Relaxed structures from a DFT study of an O vacancy holding one H in amorphous In-Zn oxide (In:Zn = 1:1)

They can include metastable forms and reference structures, such as a clean host or a free molecule. Learned potentials proposed many of the starting structures, and made any amorphous part.

A periodic cell (HIn36O89Zn36, charge +1), relaxed in r2SCAN:
162
Lattice="12.7732 0 0 0 12.7732 0 0 0 12.7732" pbc="T T T"
O 10.927 9.522 0.034
O 2.042 0.373 0.339
O 8.95 5.252 0.296
Zn 9.88 6.962 0.329
O 5.097 8.8 0.257
O 7.238 0.917 0.414
Zn 3.534 11.909 0.365
Zn 1.849 9.508 0.476
Zn 6.654 11.846 0.526
O 4.143 3.009 0.589
O 0.923 7.853 0.571
In 0.194 12.078 0.658
O 11.932 4.171 0.96
O 6.152 5.7 1.111
O 3.129 5.839 1.096
O 8.274 8.028 1.052
In 9.243 9.941 1.106
Zn 9.117 1.076 1.229
Zn 5.816 1.962 1.161
Zn 0.054 2.509 1.165
Zn 12.067 8.7 1.407
O 3.137 10.421 1.564
O 4.559 0.456 1.728
O 9.25 12.003 1.693
O 0.4 10.359 1.8
O 12.266 0.805 1.855
O 9.255 2.93 1.887
Zn 7.788 4.417 1.918
Zn 4.771 4.563 1.853
O 11.018 7.126 1.904
In 2.793 1.517 2.008
O 1.706 3.296 2
Zn 1.966 7.048 2.054
Zn 6.993 7.067 2.272
In 4.942 9.594 2.252
Zn 11.941 5.42 2.381
O 6.479 11.142 2.445
O 6.254 3.202 2.625
O 0.806 5.964 3.225
O 5.469 7.869 3.189
O 9.44 9.533 3.312
Zn 5.045 12.304 3.336
O 8.139 5.927 3.414
In 1.965 10.52 3.378
O 2.246 8.351 3.532
In 8.436 11.438 3.481
O 1.914 0.247 3.634
O 4.095 4.839 3.698
In 9.944 7.147 3.725
H 3.337 2.356 3.835
In 10.117 3.12 3.777
In 2.036 4.407 3.828
In 12.498 0.251 3.938
O 4.032 10.724 3.922
O 10.864 5.038 4.058
In 5.066 2.877 4.301
O 10.591 12.132 4.337
O 11.831 2.154 4.432
O 11.717 8.213 4.375
In 4.201 6.934 4.536
In 11.051 10.114 4.729
O 0.304 10.982 4.667
O 4.931 0.682 4.889
In 0.789 7.45 4.902
O 8.804 2.083 4.973
Zn 7.757 5.839 5.397
O 8.053 11.887 5.399
O 2.464 6.243 5.469
In 2.713 0.727 5.599
O 1.541 3.555 5.628
Zn 9.629 0.458 5.663
O 5.872 6.347 5.741
O 9.49 6.742 5.789
Zn 4.25 10.436 5.768
Zn 6.306 12.571 5.965
Zn 10.888 5.358 6.094
Zn 7.598 2.872 6.201
O 5.547 3.194 6.224
O 4.164 8.511 6.187
In 12.571 2.662 6.344
O 0.644 0.756 6.448
Zn 0.881 10.922 6.542
O 2.765 11.534 6.499
O 12.614 6.229 6.586
O 10.049 9.848 6.626
O 5.962 10.694 6.557
O 0.98 8.882 6.685
Zn 8.038 10.341 6.748
Zn 5.904 7.983 6.873
O 7.711 4.635 6.979
O 10.933 3.674 7.081
In 1.654 5.152 7.096
O 7.047 1.174 7.171
In 5.439 4.99 7.345
Zn 9.518 7.985 7.258
O 3.39 1.482 7.436
O 10.236 0.176 7.478
O 7.618 8.417 7.593
In 2.824 8.596 7.729
Zn 10.756 11.096 7.992
O 3.424 4.635 8.13
In 12.635 7.764 8.098
In 5.339 1.79 8.2
O 12.722 11.219 8.22
Zn 3.086 12.221 8.347
Zn 0.182 0.461 8.377
O 0.843 3.504 8.37
In 8.468 0.51 8.509
O 1.839 6.909 8.537
Zn 5.838 10.742 8.48
O 7.804 11.28 8.479
Zn 2.659 2.809 8.647
O 5.217 6.845 8.555
Zn 10.531 2.961 8.824
O 10.702 7.517 8.757
O 4.932 12.43 8.786
Zn 7.826 4.178 8.909
O 5.864 3.726 9.022
O 3.003 10.091 9.117
O 8.73 2.491 9.333
In 7.086 7.58 9.543
O 1.721 0.024 9.626
O 11.832 1.585 9.568
In 3.472 6.081 9.719
O 8.3 5.761 9.889
O 10.397 10.81 9.915
O 5.989 9.544 9.977
Zn 10.209 6.019 10.094
O 0.151 8.772 10.096
In 1.028 10.793 10.091
O 6.155 1.452 10.308
O 3.392 2.247 10.364
In 0.125 3.576 10.352
In 8.242 10.638 10.408
O 10.906 4.186 10.508
O 8.736 12.761 10.578
O 8.661 8.588 10.652
In 10.797 8.9 10.737
Zn 5.168 12.696 10.656
In 10.826 0.167 10.814
O 1.332 5.244 11.03
In 5.124 3.23 11.063
In 4.153 9.6 11.058
Zn 2.026 1.123 11.234
O 3.16 7.652 11.156
In 7.967 1.818 11.347
O 4.096 5.006 11.39
O 6.365 6.984 11.427
In 0.737 7.171 11.392
O 11.224 6.951 11.545
O 12.479 11.941 11.482
O 2.326 10.539 11.735
Zn 7.428 5.426 11.844
O 0.976 2.657 12.03
O 6.98 3.545 11.997
O 5.034 11.502 12.032
O 10.011 1.693 12.234
Zn 7.048 8.598 12.361
O 7.742 10.482 12.452
In 10.274 3.741 12.644
In 4.626 6.742 12.633
In 2.42 4.187 12.666

A periodic cell (HIn36O89Zn36, charge +1), relaxed in HSE06:
162
Lattice="12.7732 0 0 0 12.7732 0 0 0 12.7732" pbc="T T T"
O 10.893 9.49 0.037
O 2.05 0.376 0.332
O 8.965 5.253 0.294
Zn 9.869 6.979 0.345
O 5.085 8.788 0.272
O 7.213 0.927 0.398
Zn 3.534 11.902 0.38
O 4.17 3.035 0.528
Zn 1.847 9.511 0.473
Zn 6.659 11.841 0.531
O 0.923 7.854 0.555
In 0.218 12.083 0.643
O 11.905 4.144 0.98
Zn 0.087 2.52 1.141
O 6.156 5.704 1.115
O 3.139 5.84 1.066
O 8.258 8.053 1.054
In 9.232 9.95 1.103
Zn 9.072 1.088 1.228
Zn 5.786 1.96 1.163
Zn 12.064 8.694 1.388
O 3.129 10.417 1.573
O 4.523 0.475 1.748
O 9.188 12.004 1.702
O 12.317 0.803 1.846
Zn 4.767 4.566 1.842
O 0.397 10.371 1.778
O 9.239 2.931 1.915
Zn 7.782 4.425 1.929
O 11.013 7.122 1.92
In 2.75 1.483 2.039
O 1.738 3.28 2.004
Zn 1.954 7.025 2.038
Zn 6.982 7.077 2.278
In 4.921 9.579 2.257
Zn 11.93 5.41 2.386
O 6.447 11.125 2.446
O 6.227 3.197 2.628
O 0.806 5.945 3.221
O 5.441 7.867 3.204
O 9.435 9.546 3.302
Zn 5.006 12.284 3.335
O 8.142 5.95 3.422
In 1.941 10.488 3.372
O 2.186 8.353 3.508
In 8.403 11.409 3.479
O 1.905 0.26 3.663
O 4.079 4.842 3.692
In 9.956 7.124 3.74
In 10.124 3.101 3.784
In 2.037 4.403 3.821
In 12.493 0.239 3.916
H 3.31 2.357 3.882
O 3.998 10.701 3.925
O 10.854 5.016 4.065
In 5.042 2.869 4.291
O 10.601 12.12 4.324
O 11.826 2.125 4.438
O 11.704 8.214 4.388
In 4.215 6.909 4.559
In 11.037 10.111 4.724
O 0.299 10.982 4.656
O 4.92 0.666 4.885
In 0.778 7.445 4.89
O 8.821 2.088 4.989
Zn 7.765 5.846 5.412
O 8.044 11.881 5.381
O 2.461 6.27 5.46
Zn 9.629 0.44 5.646
In 2.728 0.702 5.62
O 1.512 3.606 5.623
O 5.871 6.337 5.752
O 9.503 6.737 5.796
Zn 4.26 10.421 5.765
Zn 6.306 12.575 5.969
Zn 10.906 5.352 6.103
Zn 7.588 2.857 6.202
O 5.562 3.195 6.187
O 4.161 8.503 6.218
In 12.586 2.661 6.327
O 0.677 0.784 6.48
Zn 0.874 10.93 6.536
O 2.767 11.523 6.51
O 12.628 6.24 6.587
O 10.049 9.858 6.619
O 5.959 10.704 6.567
O 0.957 8.885 6.683
Zn 8.031 10.346 6.761
Zn 5.898 7.955 6.905
O 7.709 4.624 6.98
O 10.975 3.668 7.09
In 1.663 5.173 7.09
O 7.036 1.165 7.191
In 5.458 4.96 7.336
Zn 9.522 7.995 7.257
O 3.415 1.491 7.432
O 10.216 0.171 7.473
O 7.62 8.42 7.601
In 2.789 8.629 7.712
Zn 10.762 11.105 7.994
O 3.438 4.671 8.105
In 12.646 7.759 8.099
In 5.341 1.763 8.23
O 12.73 11.227 8.226
Zn 0.209 0.467 8.397
O 0.868 3.535 8.392
Zn 3.086 12.199 8.363
In 8.473 0.514 8.508
O 1.856 6.928 8.527
Zn 5.848 10.746 8.493
O 7.806 11.288 8.499
Zn 2.685 2.84 8.627
O 5.277 6.806 8.562
O 10.723 7.516 8.747
Zn 10.55 2.948 8.83
O 4.925 12.422 8.81
Zn 7.822 4.175 8.914
O 5.86 3.697 9.004
O 2.977 10.09 9.115
O 8.74 2.487 9.325
O 1.729 0.012 9.648
O 11.842 1.581 9.583
In 7.102 7.585 9.552
In 3.517 6.118 9.686
O 8.309 5.766 9.881
O 10.408 10.802 9.919
O 5.963 9.527 9.978
Zn 10.217 6.018 10.091
O 0.151 8.767 10.101
In 1.022 10.792 10.096
O 6.159 1.448 10.319
O 3.417 2.257 10.345
In 0.14 3.607 10.353
In 8.278 10.647 10.406
O 10.925 4.185 10.516
O 8.763 -0.001 10.57
O 8.669 8.603 10.633
In 10.797 8.897 10.731
Zn 5.174 12.696 10.674
In 10.834 0.188 10.821
In 5.133 3.243 11.055
O 1.314 5.262 11.061
O 3.201 7.655 11.136
In 4.146 9.596 11.055
Zn 2.051 1.148 11.225
In 7.965 1.817 11.335
O 4.102 5.022 11.346
O 6.383 6.994 11.433
In 0.706 7.168 11.394
O 11.221 6.96 11.541
O 12.455 11.93 11.492
O 2.324 10.527 11.726
Zn 7.45 5.434 11.835
O 7 3.556 11.942
O 1.003 2.684 12.015
O 5.028 11.498 12.045
O 9.991 1.708 12.239
Zn 7.032 8.62 12.363
O 7.753 10.494 12.434
In 10.269 3.742 12.645
In 2.456 4.197 12.633
In 4.64 6.739 12.612

A periodic cell (In36O90Zn36), relaxed in r2SCAN:
162
Lattice="12.7732 0 0 0 12.7732 0 0 0 12.7732" pbc="T T T"
O 10.911 9.492 0.054
O 5.102 8.778 0.247
O 2.023 0.323 0.315
O 8.936 5.254 0.289
Zn 9.887 6.946 0.337
O 7.201 0.911 0.422
Zn 3.523 11.869 0.363
O 4.199 3.028 0.512
Zn 1.857 9.448 0.45
Zn 6.628 11.833 0.508
O 0.928 7.795 0.58
In 0.193 12.011 0.626
O 11.872 4.104 1.037
Zn 0.022 2.437 1.078
O 6.145 5.682 1.127
O 3.135 5.801 1.101
O 8.269 8.009 1.057
In 9.224 9.925 1.113
Zn 9.086 1.056 1.223
Zn 5.755 1.937 1.176
Zn 12.071 8.653 1.41
O 3.125 10.367 1.544
O 4.513 0.429 1.722
O 9.238 11.987 1.69
O 12.209 0.747 1.79
O 1.687 3.234 1.846
O 0.39 10.303 1.783
O 9.187 2.915 1.884
Zn 7.73 4.406 1.889
Zn 4.729 4.585 1.898
O 11.036 7.07 1.907
In 2.701 1.398 2.085
Zn 1.969 6.987 2.081
In 4.935 9.569 2.246
Zn 6.978 7.058 2.284
Zn 11.991 5.39 2.428
O 6.485 11.115 2.426
O 6.179 3.207 2.63
O 5.451 7.848 3.193
O 0.874 5.886 3.304
O 9.425 9.503 3.315
Zn 5.074 12.286 3.319
O 8.126 5.904 3.414
In 1.948 10.502 3.369
In 8.433 11.416 3.482
O 1.802 12.766 3.521
O 2.247 8.305 3.552
In 10.107 3.105 3.744
In 9.936 7.103 3.717
In 2.019 4.18 3.763
O 4.02 4.902 3.755
In 12.443 0.173 3.873
O 4.036 10.711 3.897
O 3.066 2.297 4.035
O 10.856 5.013 4.076
In 5.058 2.863 4.336
O 10.555 12.089 4.323
O 11.805 2.091 4.391
O 11.71 8.164 4.353
In 4.143 6.963 4.563
In 11.034 10.062 4.742
O 0.247 10.909 4.683
O 5.027 0.667 4.852
In 0.774 7.416 4.941
O 8.804 2.086 4.977
Zn 7.729 5.829 5.395
O 8.073 11.875 5.403
In 2.702 0.78 5.505
Zn 9.628 0.452 5.649
O 1.268 3.831 5.637
O 5.85 6.342 5.746
O 9.462 6.735 5.785
Zn 4.26 10.509 5.76
O 2.516 6.571 5.854
Zn 6.344 12.592 5.966
Zn 10.869 5.354 6.11
O 4.252 8.604 6.15
Zn 7.604 2.878 6.215
In 12.508 2.653 6.317
O 5.543 3.191 6.258
O 0.657 0.794 6.433
O 2.754 11.598 6.432
Zn 0.894 10.918 6.53
O 12.533 6.289 6.639
O 10.038 9.827 6.637
O 5.978 10.733 6.558
O 0.942 8.902 6.709
Zn 5.928 7.994 6.843
Zn 8.031 10.344 6.761
O 7.698 4.64 6.988
O 10.885 3.663 7.088
O 7.053 1.188 7.192
In 1.567 5.198 7.178
In 5.4 4.996 7.35
Zn 9.507 7.963 7.263
O 3.382 1.498 7.412
O 10.226 0.163 7.466
In 2.822 8.42 7.601
O 7.615 8.415 7.604
Zn 10.749 11.087 7.991
O 3.385 4.64 8.141
In 12.595 7.826 8.133
In 5.325 1.802 8.202
O 12.709 11.227 8.2
Zn 3.067 12.296 8.263
Zn 0.175 0.465 8.36
O 0.818 3.488 8.399
In 8.47 0.503 8.517
O 5.17 6.865 8.543
Zn 5.803 10.744 8.471
O 7.784 11.282 8.488
Zn 2.643 2.808 8.645
O 1.744 6.895 8.663
Zn 10.511 2.952 8.835
O 10.662 7.537 8.787
O 4.898 12.428 8.784
Zn 7.796 4.167 8.916
O 5.838 3.739 9.037
O 2.981 9.957 9.036
O 8.71 2.484 9.339
In 7.062 7.578 9.537
O 1.724 0 9.596
O 11.799 1.56 9.559
In 3.462 6.076 9.729
O 8.288 5.763 9.872
O 10.367 10.793 9.909
O 5.982 9.54 9.964
In 1.064 10.755 10.029
Zn 10.195 6.015 10.102
O 0.115 8.784 10.13
O 6.136 1.447 10.312
O 3.382 2.225 10.361
In 0.094 3.563 10.359
In 8.214 10.627 10.408
O 10.875 4.175 10.522
O 8.728 12.75 10.587
O 8.63 8.577 10.675
Zn 5.113 12.708 10.653
In 10.823 0.142 10.819
In 10.773 8.894 10.757
In 4.125 9.567 10.997
In 5.109 3.218 11.103
O 1.297 5.201 11.093
Zn 2.016 1.087 11.219
O 3.138 7.63 11.187
In 7.95 1.802 11.349
O 4.083 5.004 11.381
O 6.346 6.964 11.417
In 0.753 7.157 11.373
O 12.48 11.9 11.446
O 11.216 6.937 11.548
O 2.319 10.498 11.706
Zn 7.435 5.423 11.813
O 0.932 2.593 11.99
O 7.006 3.55 11.97
O 5.017 11.487 12.011
O 9.995 1.677 12.241
Zn 7.042 8.577 12.362
O 7.731 10.472 12.454
In 4.618 6.721 12.642
In 10.242 3.728 12.661
In 2.417 4.129 12.665

A periodic cell (HIn36O89Zn36, charge +1), relaxed in r2SCAN:
162
Lattice="12.7732 0 0 0 12.7732 0 0 0 12.7732" pbc="T T T"
O 10.89 9.513 0.047
O 5.106 8.847 0.232
O 8.911 5.217 0.347
O 2.03 0.378 0.413
O 7.26 0.917 0.423
Zn 9.825 6.942 0.368
Zn 3.507 11.882 0.365
Zn 1.819 9.473 0.468
Zn 6.533 11.889 0.452
O 4.134 3.002 0.618
O 0.876 7.83 0.595
In 0.18 12.088 0.72
O 11.961 4.17 0.946
O 8.248 8.037 1.047
Zn 5.854 2.005 1.145
O 6.109 5.748 1.069
O 3.1 5.848 1.087
In 9.194 9.961 1.093
Zn 9.135 1.054 1.233
Zn 0.079 2.501 1.2
Zn 12.022 8.701 1.429
O 3.122 10.374 1.556
O 4.629 0.394 1.661
O 9.311 11.994 1.718
Zn 4.805 4.559 1.845
O 0.383 10.336 1.812
O 12.22 0.822 1.894
O 9.317 2.901 1.917
O 10.998 7.106 1.918
In 2.901 1.537 2.047
O 1.713 3.275 2.041
Zn 7.846 4.387 2.008
Zn 1.93 7.024 2.067
In 4.957 9.595 2.236
Zn 6.966 7.06 2.269
Zn 11.915 5.401 2.389
O 6.497 11.131 2.421
O 6.292 3.237 2.619
O 5.456 7.878 3.193
O 0.779 5.928 3.261
O 9.444 9.525 3.319
Zn 5.072 12.287 3.305
O 8.131 5.942 3.41
In 1.956 10.466 3.372
In 8.43 11.43 3.473
O 1.932 0.258 3.642
O 2.245 8.296 3.571
O 4.088 4.882 3.673
In 9.931 7.163 3.738
In 10.196 3.075 3.798
In 2.066 4.415 3.813
O 4.016 10.719 3.909
In 12.521 0.264 3.967
O 10.851 5.028 4.075
In 4.923 2.797 4.215
O 11.714 8.213 4.384
O 10.618 12.152 4.379
O 11.963 2.215 4.479
In 4.156 6.948 4.53
In 11.043 10.119 4.737
O 0.315 10.971 4.67
O 4.901 0.587 4.907
In 0.76 7.413 4.931
O 8.866 2.061 4.983
Zn 7.735 5.843 5.383
O 8.063 11.833 5.405
O 2.42 6.158 5.498
In 2.755 0.54 5.6
Zn 9.607 0.418 5.709
O 1.634 3.486 5.718
O 5.853 6.377 5.726
Zn 4.271 10.389 5.734
O 9.481 6.736 5.793
Zn 6.318 12.51 5.957
Zn 7.582 2.884 6.102
O 5.565 3.223 6.106
Zn 10.856 5.336 6.104
H 2.385 2.996 6.152
O 4.12 8.482 6.181
O 0.644 0.693 6.494
In 12.536 2.572 6.473
O 2.74 11.418 6.541
O 12.581 6.214 6.636
O 10.054 9.838 6.646
O 5.951 10.637 6.579
Zn 0.812 10.886 6.555
O 0.943 8.855 6.701
Zn 8.029 10.31 6.779
O 7.702 4.63 6.946
Zn 5.892 8.006 6.862
O 7.045 1.175 7.098
O 10.945 3.675 7.129
O 3.317 1.803 7.19
In 1.611 5.222 7.23
In 5.408 4.997 7.288
Zn 9.507 7.971 7.264
O 10.202 0.185 7.532
O 7.612 8.408 7.597
In 2.798 8.604 7.727
In 5.294 1.83 8.014
Zn 10.705 11.1 8.026
In 12.588 7.792 8.136
O 3.395 4.636 8.178
O 12.69 11.171 8.257
Zn 0.161 0.406 8.423
O 0.85 3.487 8.399
Zn 3.013 11.985 8.414
In 8.398 0.554 8.529
O 5.197 6.85 8.529
Zn 5.809 10.844 8.506
O 7.773 11.31 8.477
O 1.813 6.944 8.59
O 4.818 12.524 8.638
Zn 2.661 2.777 8.748
O 10.66 7.511 8.788
Zn 10.506 2.959 8.869
O 5.832 3.721 8.941
Zn 7.803 4.188 8.871
O 2.952 10.063 9.153
O 8.708 2.517 9.342
In 7.058 7.578 9.536
O 11.833 1.581 9.587
O 1.706 12.754 9.645
In 3.498 6.126 9.738
O 8.257 5.753 9.892
O 5.968 9.576 9.948
O 10.368 10.801 9.947
Zn 10.155 5.995 10.108
O 6.206 1.439 10.195
O 0.093 8.745 10.15
In 0.941 10.76 10.162
O 3.491 2.02 10.357
In 0.093 3.56 10.389
In 8.181 10.665 10.415
O 10.885 4.18 10.537
Zn 4.848 0.181 10.554
O 8.73 12.765 10.578
O 8.598 8.607 10.677
In 10.802 0.164 10.835
In 10.726 8.885 10.762
In 5.152 3.23 10.965
O 1.293 5.232 11.052
In 4.158 9.642 11.073
O 3.194 7.674 11.171
Zn 1.974 1.056 11.285
In 7.943 1.806 11.35
O 4.066 4.957 11.368
O 6.325 6.98 11.408
In 0.61 7.113 11.443
O 12.471 11.976 11.53
O 11.148 6.926 11.574
O 2.287 10.537 11.755
Zn 7.363 5.423 11.917
O 4.94 11.629 11.881
O 1.011 2.639 12.026
O 6.939 3.529 11.994
O 9.999 1.693 12.235
Zn 7.04 8.595 12.34
O 7.679 10.516 12.458
In 4.593 6.77 12.633
In 10.265 3.729 12.683
In 2.425 4.185 12.687

A periodic cell (HIn36O89Zn36, charge +1), relaxed in HSE06:
162
Lattice="12.7732 0 0 0 12.7732 0 0 0 12.7732" pbc="T T T"
O 10.862 9.482 0.051
O 5.108 8.854 0.247
O 2.049 0.402 0.422
O 7.239 0.933 0.407
O 8.907 5.201 0.362
Zn 9.79 6.947 0.406
Zn 3.514 11.89 0.39
Zn 1.818 9.468 0.461
Zn 6.527 11.894 0.454
O 4.13 3.022 0.622
O 0.863 7.832 0.593
In 0.227 12.101 0.706
O 11.931 4.149 0.958
O 3.098 5.871 1.04
O 6.096 5.772 1.06
O 8.232 8.065 1.053
In 9.186 9.975 1.081
Zn 9.098 1.054 1.233
Zn 5.837 2.018 1.155
Zn 0.104 2.504 1.183
Zn 12.013 8.708 1.434
O 3.114 10.368 1.56
O 4.62 0.395 1.666
O 9.252 11.988 1.74
O 0.383 10.353 1.797
O 12.244 0.812 1.874
O 9.318 2.891 1.946
Zn 4.806 4.577 1.853
O 10.996 7.097 1.934
O 1.713 3.287 2.027
In 2.92 1.568 2.088
Zn 7.857 4.374 2.054
Zn 1.921 7.001 2.063
In 4.939 9.587 2.24
Zn 6.951 7.07 2.276
Zn 11.917 5.387 2.4
O 6.467 11.115 2.427
O 6.277 3.252 2.629
O 5.445 7.896 3.215
O 0.785 5.907 3.274
O 9.448 9.524 3.314
Zn 5.028 12.275 3.31
O 8.139 5.964 3.411
In 1.94 10.44 3.367
In 8.385 11.376 3.472
O 2.206 8.293 3.561
O 1.921 0.267 3.663
O 4.063 4.963 3.657
In 10.216 3.048 3.806
In 2.084 4.403 3.796
In 9.947 7.144 3.752
In 12.525 0.245 3.931
O 3.984 10.693 3.91
O 10.849 5 4.082
In 4.848 2.78 4.192
O 11.713 8.212 4.391
O 10.646 12.136 4.375
O 11.967 2.177 4.484
In 4.155 6.957 4.549
In 11.038 10.114 4.734
O 0.318 10.959 4.666
O 4.899 0.522 4.941
In 0.755 7.406 4.933
O 8.891 2.055 4.989
Zn 7.737 5.858 5.389
O 8.07 11.807 5.391
O 2.416 6.198 5.517
In 2.766 0.537 5.601
Zn 9.614 0.392 5.69
O 1.622 3.522 5.716
O 5.851 6.384 5.73
Zn 4.274 10.39 5.736
O 9.497 6.727 5.796
Zn 6.333 12.481 5.969
Zn 7.561 2.86 6.066
H 2.368 3.017 6.125
O 5.562 3.214 6.051
Zn 10.877 5.326 6.109
O 4.111 8.485 6.211
O 0.675 0.721 6.544
In 12.553 2.565 6.456
O 2.736 11.423 6.545
O 10.07 9.841 6.645
O 5.957 10.608 6.585
Zn 0.809 10.896 6.557
O 12.593 6.217 6.652
O 0.913 8.857 6.716
Zn 8.038 10.302 6.797
O 7.691 4.607 6.918
Zn 5.889 7.996 6.889
O 7.046 1.162 7.097
O 10.99 3.663 7.137
O 3.33 1.813 7.176
In 1.625 5.242 7.231
In 5.423 4.972 7.252
Zn 9.521 7.974 7.263
O 10.186 0.181 7.527
O 7.627 8.403 7.606
In 2.763 8.632 7.714
In 5.295 1.808 7.982
Zn 10.714 11.111 8.033
O 3.415 4.671 8.156
In 12.604 7.777 8.158
O 12.701 11.175 8.276
O 0.873 3.518 8.426
Zn 3.008 11.978 8.423
Zn 0.192 0.41 8.457
In 8.403 0.562 8.525
O 5.266 6.811 8.526
Zn 5.819 10.848 8.508
O 7.776 11.323 8.485
O 1.837 6.958 8.585
O 4.814 12.523 8.632
Zn 2.688 2.811 8.725
Zn 7.799 4.179 8.848
O 10.682 7.502 8.787
Zn 10.526 2.94 8.875
O 5.826 3.687 8.891
O 2.933 10.062 9.149
O 8.719 2.516 9.331
In 7.078 7.573 9.542
O 11.841 1.573 9.611
In 3.554 6.166 9.704
O 1.717 12.738 9.681
O 8.254 5.748 9.865
O 5.969 9.582 9.952
O 10.366 10.797 9.952
Zn 10.141 5.982 10.098
O 6.219 1.437 10.178
O 0.078 8.72 10.181
In 0.938 10.75 10.174
O 3.51 2.03 10.338
In 0.105 3.583 10.394
In 8.194 10.676 10.409
Zn 4.855 0.193 10.543
O 10.902 4.178 10.545
O 8.751 0.003 10.568
O 8.598 8.626 10.662
In 10.806 0.175 10.848
In 10.709 8.889 10.76
In 5.162 3.244 10.909
O 1.248 5.256 11.1
O 3.31 7.692 11.128
In 4.17 9.657 11.071
Zn 2.005 1.081 11.291
In 7.934 1.802 11.335
O 4.059 4.954 11.32
O 6.352 6.988 11.412
In 0.477 7.075 11.494
O 12.443 11.952 11.546
O 11.087 6.928 11.584
O 2.284 10.523 11.748
O 6.932 3.531 11.938
Zn 7.352 5.421 11.947
O 4.925 11.641 11.877
O 1.037 2.664 12.008
O 9.973 1.704 12.237
Zn 7.03 8.62 12.337
O 7.689 10.538 12.443
In 4.606 6.781 12.61
In 10.253 3.722 12.692
In 2.453 4.198 12.667

A periodic cell (HIn36O89Zn36, charge +1), relaxed in r2SCAN:
162
Lattice="12.7732 0 0 0 12.7732 0 0 0 12.7732" pbc="T T T"
O 10.932 9.554 0.047
O 5.091 8.794 0.236
O 8.925 5.247 0.301
Zn 9.867 6.944 0.338
O 2.05 0.386 0.397
O 7.222 0.905 0.428
Zn 3.53 11.905 0.368
Zn 1.845 9.498 0.485
Zn 6.64 11.833 0.49
O 4.138 3.009 0.598
O 0.913 7.85 0.583
In 0.215 12.064 0.657
O 11.899 4.137 1.016
O 8.264 8.026 1.042
O 6.128 5.707 1.105
O 3.113 5.844 1.079
In 9.226 9.934 1.102
Zn 9.099 1.047 1.245
Zn 5.839 1.987 1.208
Zn 0.073 2.494 1.181
Zn 12.054 8.697 1.413
O 3.136 10.408 1.576
O 4.59 0.427 1.706
O 9.231 11.979 1.721
O 12.176 0.792 1.793
O 0.408 10.353 1.82
O 9.201 2.916 1.887
Zn 7.731 4.415 1.924
Zn 4.751 4.575 1.868
O 11.003 7.121 1.91
O 1.705 3.289 2.039
In 2.856 1.543 2.065
Zn 1.942 7.016 2.06
In 4.931 9.551 2.241
Zn 6.977 7.067 2.265
Zn 11.902 5.414 2.408
O 6.523 11.045 2.403
O 6.205 3.238 2.669
O 0.769 5.962 3.245
O 5.453 7.849 3.193
Zn 5.121 12.209 3.231
O 9.462 9.486 3.323
O 8.126 5.938 3.405
In 1.972 10.482 3.403
In 8.443 11.375 3.506
O 2.271 8.306 3.561
O 1.827 0.416 3.669
O 4.01 4.889 3.683
In 9.913 7.181 3.72
In 12.435 0.239 3.845
In 10.063 3.111 3.767
In 1.973 4.401 3.867
O 4.033 10.743 3.929
O 10.829 5.015 4.084
In 4.813 2.858 4.261
O 10.592 12.09 4.324
O 11.726 8.197 4.371
O 11.753 2.117 4.455
In 4.133 6.958 4.538
O 0.323 10.996 4.669
O 5.449 0.508 4.823
In 11.08 10.092 4.765
In 0.776 7.432 4.932
O 8.797 2.015 4.969
H 4.597 0.425 5.274
Zn 7.711 5.845 5.371
O 2.41 6.165 5.496
O 8.193 11.698 5.473
In 2.335 1.166 5.646
O 1.482 3.406 5.64
Zn 9.672 0.425 5.67
O 5.828 6.38 5.735
O 9.449 6.755 5.775
Zn 4.172 10.513 5.806
Zn 7.517 2.837 6.094
Zn 10.838 5.383 6.098
O 5.507 3.157 6.17
O 4.095 8.543 6.154
Zn 6.544 12.375 6.187
In 12.381 2.682 6.387
O 2.747 11.747 6.416
Zn 0.929 10.97 6.543
O 0.474 0.815 6.582
O 12.581 6.219 6.604
O 5.926 10.559 6.59
O 0.988 8.896 6.693
O 10.157 9.779 6.691
Zn 5.874 8.048 6.83
Zn 8.131 10.218 6.838
O 7.658 4.604 6.919
In 1.596 5.118 7.14
O 7.081 1.168 7.198
O 10.83 3.74 7.165
In 5.408 4.982 7.297
Zn 9.54 7.92 7.293
O 3.375 1.549 7.448
O 10.262 0.164 7.493
O 7.626 8.374 7.584
In 2.827 8.563 7.754
Zn 10.805 11.09 8.017
O 3.4 4.632 8.126
In 12.627 7.789 8.106
In 5.356 1.818 8.178
O 12.763 11.221 8.234
Zn 3.058 12.351 8.269
O 0.809 3.506 8.412
Zn 0.135 0.471 8.486
In 8.511 0.523 8.535
O 5.181 6.87 8.523
Zn 5.794 10.731 8.507
O 7.782 11.292 8.463
O 1.811 6.894 8.554
Zn 2.646 2.835 8.722
O 4.919 12.45 8.735
Zn 7.81 4.178 8.849
O 10.711 7.489 8.787
Zn 10.497 3.002 8.924
O 5.842 3.749 9.006
O 3.025 10.089 9.106
O 8.695 2.502 9.367
In 7.068 7.561 9.526
O 1.74 0.041 9.648
O 11.784 1.602 9.642
In 3.48 6.083 9.71
O 8.289 5.746 9.864
O 10.389 10.813 9.93
O 6 9.534 9.988
Zn 10.191 6.022 10.129
O 0.151 8.781 10.108
In 1.067 10.793 10.084
O 6.132 1.46 10.3
O 3.375 2.25 10.413
In 0.101 3.583 10.403
In 8.224 10.627 10.391
O 10.884 4.196 10.573
O 8.657 8.578 10.633
Zn 5.112 12.714 10.618
O 8.718 12.75 10.592
In 10.796 8.907 10.758
In 10.807 0.149 10.879
In 5.12 3.231 11.072
O 1.314 5.239 11.06
O 3.147 7.653 11.147
In 4.152 9.598 11.059
Zn 2.02 1.116 11.282
In 7.939 1.808 11.361
O 4.087 5.006 11.38
O 6.357 6.968 11.411
In 0.743 7.176 11.395
O 12.502 11.948 11.477
O 11.215 6.963 11.568
Zn 7.423 5.41 11.826
O 2.327 10.539 11.752
O 6.964 3.537 12.023
O 5.014 11.512 11.998
O 0.967 2.652 12.062
O 9.977 1.675 12.258
Zn 7.048 8.584 12.341
O 7.738 10.472 12.434
In 4.617 6.736 12.624
In 10.242 3.717 12.698
In 2.421 4.18 12.674
